Relaxed structures: Cu2GaBSe4

In Cu2GaBSe4, a fraction x of the Se atoms was replaced by Te. Every composition used one cell of 8 atoms with 4 of these sites, and the atoms and the lattice relaxed.

Cu2GaBSe4 (I-4), relaxed in HSE06 (our DFT code):
{"group": "I-4", "cell": {"a": 5.475, "c": 10.415}, "sites": [["B", "2c", 0, 0.5, 0.25], ["Cu", "2a", 0, 0, 0], ["Cu", "2d", 0, 0.5, 0.75], ["Ga", "2b", 0, 0, 0.5], ["Se", "8g", 0.2194, 0.2776, 0.1367]]}

Cu2GaBSe4 (I-4), relaxed in PBEsol+D3(BJ) (GPAW):
{"group": "I-4", "cell": {"a": 5.347, "c": 10.37}, "sites": [["B", "2c", 0, 0.5, 0.25], ["Cu", "2a", 0, 0, 0], ["Cu", "2d", 0, 0.5, 0.75], ["Ga", "2b", 0, 0, 0.5], ["Se", "8g", 0.219, 0.2692, 0.1374]]}

Cu2GaBSe4 (I-4), relaxed in LDA (CP2K):
{"group": "I-4", "cell": {"a": 5.356, "c": 10.391}, "sites": [["B", "2c", 0, 0.5, 0.25], ["Cu", "2a", 0, 0, 0], ["Cu", "2d", 0, 0.5, 0.75], ["Ga", "2b", 0, 0, 0.5], ["Se", "8g", 0.22, 0.2694, 0.137]]}

Cu2GaBTeSe3 (P1), relaxed in PBEsol (our DFT code):
8
Lattice="-2.7451 2.7132 5.3241 2.715 -2.7887 5.3477 2.7539 2.7975 -5.3634" pbc="T T T"
Se 4.037 1.244 -1.515
Ga 2.795 2.679 0.012
Cu 5.359 0.078 0.067
Se 1.206 1.486 1.44
Cu 2.686 -0.071 2.6
B 0.066 2.795 2.605
Te -1.301 1.52 3.897
Se 1.531 1.206 6.776

Cu2GaBTeSe3 (P1), relaxed in r2SCAN (our DFT code):
8
Lattice="-2.7725 2.743 5.3331 2.7446 -2.8232 5.36 2.774 2.8248 -5.3745" pbc="T T T"
Se 4.054 1.255 -1.507
Ga 2.815 2.71 0.009
Cu 5.416 0.07 0.065
Se 1.222 1.519 1.437
Cu 2.71 -0.079 2.612
B 0.062 2.821 2.607
Te -1.305 1.528 3.908
Se 1.544 1.197 6.783

Cu2GaBTe2Se2 (C2), relaxed in PBEsol (our DFT code):
{"group": "C2", "cell": {"a": 7.908, "b": 10.883, "c": 5.567, "beta": 134.5}, "sites": [["B", "2b", 0, 0.7415, 0.5], ["Cu", "2a", 0, 0.0146, 0], ["Cu", "2b", 0, 0.2392, 0.5], ["Ga", "2a", 0, 0.5075, 0], ["Se", "4c", 0.2254, 0.6355, 0.5072], ["Te", "4c", 0.222, 0.8632, 0.9642]]}

Cu2GaBTe2Se2 (C2), relaxed in r2SCAN (our DFT code):
{"group": "C2", "cell": {"a": 8.008, "b": 10.903, "c": 5.621, "beta": 134.55}, "sites": [["B", "2b", 0, 0.2589, 0.5], ["Cu", "2a", 0, 0.9862, 0], ["Cu", "2b", 0, 0.7596, 0.5], ["Ga", "2a", 0, 0.4928, 0], ["Se", "4c", 0.2219, 0.3651, 0.9403], ["Te", "4c", 0.2229, 0.1362, 0.483]]}

Cu2GaBTe2Se2 (C2), relaxed in PBEsol+D3(BJ) (GPAW):
{"group": "C2", "cell": {"a": 7.833, "b": 10.776, "c": 5.514, "beta": 134.47}, "sites": [["B", "2b", 0, 0.742, 0.5], ["Cu", "2a", 0, 0.0144, 0], ["Cu", "2b", 0, 0.2385, 0.5], ["Ga", "2a", 0, 0.5072, 0], ["Se", "4c", 0.2258, 0.6358, 0.5078], ["Te", "4c", 0.222, 0.8631, 0.9649]]}

Cu2GaBTe2Se2 (C2), relaxed in LDA (CP2K):
{"group": "C2", "cell": {"a": 7.87, "b": 10.839, "c": 5.544, "beta": 134.47}, "sites": [["B", "2b", 0, 0.7415, 0.5], ["Cu", "2a", 0, 0.0154, 0], ["Cu", "2b", 0, 0.2378, 0.5], ["Ga", "2a", 0, 0.5077, 0], ["Se", "4c", 0.2256, 0.6354, 0.5068], ["Te", "4c", 0.2227, 0.8634, 0.9646]]}

Cu2GaBTe3Se (P1), relaxed in PBEsol (our DFT code):
8
Lattice="-2.8691 2.8081 5.559 2.8435 -2.8762 5.581 2.8626 2.8696 -5.5944" pbc="T T T"
Se 4.185 1.262 -1.555
Cu 5.604 0.065 -0.09
Ga 2.913 2.751 -0.067
Te 1.27 1.461 1.505
Cu 2.792 -0.083 2.837
B 0.065 2.89 2.815
Te -1.337 1.57 4.078
Te 1.575 1.318 7.075

Cu2GaBTe3Se (P1), relaxed in r2SCAN (our DFT code):
8
Lattice="-2.8955 2.8317 5.5811 2.8696 -2.9011 5.6035 2.8948 2.9004 -5.6169" pbc="T T T"
Se 4.21 1.281 -1.553
Cu 5.667 0.069 -0.086
Ga 2.943 2.784 -0.066
Te 1.29 1.489 1.505
Cu 2.822 -0.08 2.842
B 0.068 2.917 2.829
Te -1.337 1.579 4.098
Te 1.589 1.321 7.097

Cu2GaBTe4 (I-4), relaxed in HSE06 (our DFT code):
{"group": "I-4", "cell": {"a": 5.877, "c": 11.399}, "sites": [["B", "2c", 0, 0.5, 0.25], ["Cu", "2a", 0, 0, 0], ["Cu", "2d", 0, 0.5, 0.75], ["Ga", "2b", 0, 0, 0.5], ["Te", "8g", 0.2216, 0.2682, 0.1355]]}

Cu2GaBTe4 (I-4), relaxed in PBEsol (our DFT code):
{"group": "I-4", "cell": {"a": 5.788, "c": 11.387}, "sites": [["B", "2c", 0, 0.5, 0.25], ["Cu", "2a", 0, 0, 0], ["Cu", "2d", 0, 0.5, 0.75], ["Ga", "2b", 0, 0, 0.5], ["Te", "8g", 0.2222, 0.2613, 0.1356]]}

Cu2GaBTe4 (I-4), relaxed in PBEsol+D3(BJ) (GPAW):
{"group": "I-4", "cell": {"a": 5.724, "c": 11.26}, "sites": [["B", "2c", 0, 0.5, 0.25], ["Cu", "2a", 0, 0, 0], ["Cu", "2d", 0, 0.5, 0.75], ["Ga", "2b", 0, 0, 0.5], ["Te", "8g", 0.2223, 0.2609, 0.1356]]}
